Relaxed point defects in Lu2GaSi2 (P4/mbm)

Each is one defect in a periodic cell, named by the atoms that it adds and removes. Nearby atoms may have rearranged, and its site needn't be the most stable one. Unless it was free, the lattice is the bulk crystal's, which may come from another functional.

One interstitial H atom (Ga4HLu8Si8), relaxed in r2SCAN with the lattice free:
21
Lattice="-13.6261 0 0 20.4392 0 4.108 -20.4392 6.8131 0" pbc="T T T"
Lu -4.673 1.239 0.005
Lu -11.463 1.273 0.049
Lu -14.859 2.209 0.005
Lu -8.079 2.233 0.049
Lu -26.049 4.656 0.049
Lu -19.269 4.68 0.005
Lu -29.455 5.65 0.005
Lu -22.665 5.616 0.049
H -10.251 3.445 0.472
Ga -3.438 3.445 1.951
Ga -0.031 0.038 2.074
Ga 6.782 0.038 2.074
Si 4.214 0.833 2.094
Si -2.599 0.896 2.078
Si -5.986 2.606 2.078
Si 0.763 2.606 2.094
Si -14.515 4.283 2.078
Si -7.639 4.283 2.094
Si -17.902 5.993 2.078
Si -11.09 6.056 2.094
Ga -10.251 3.445 2.323
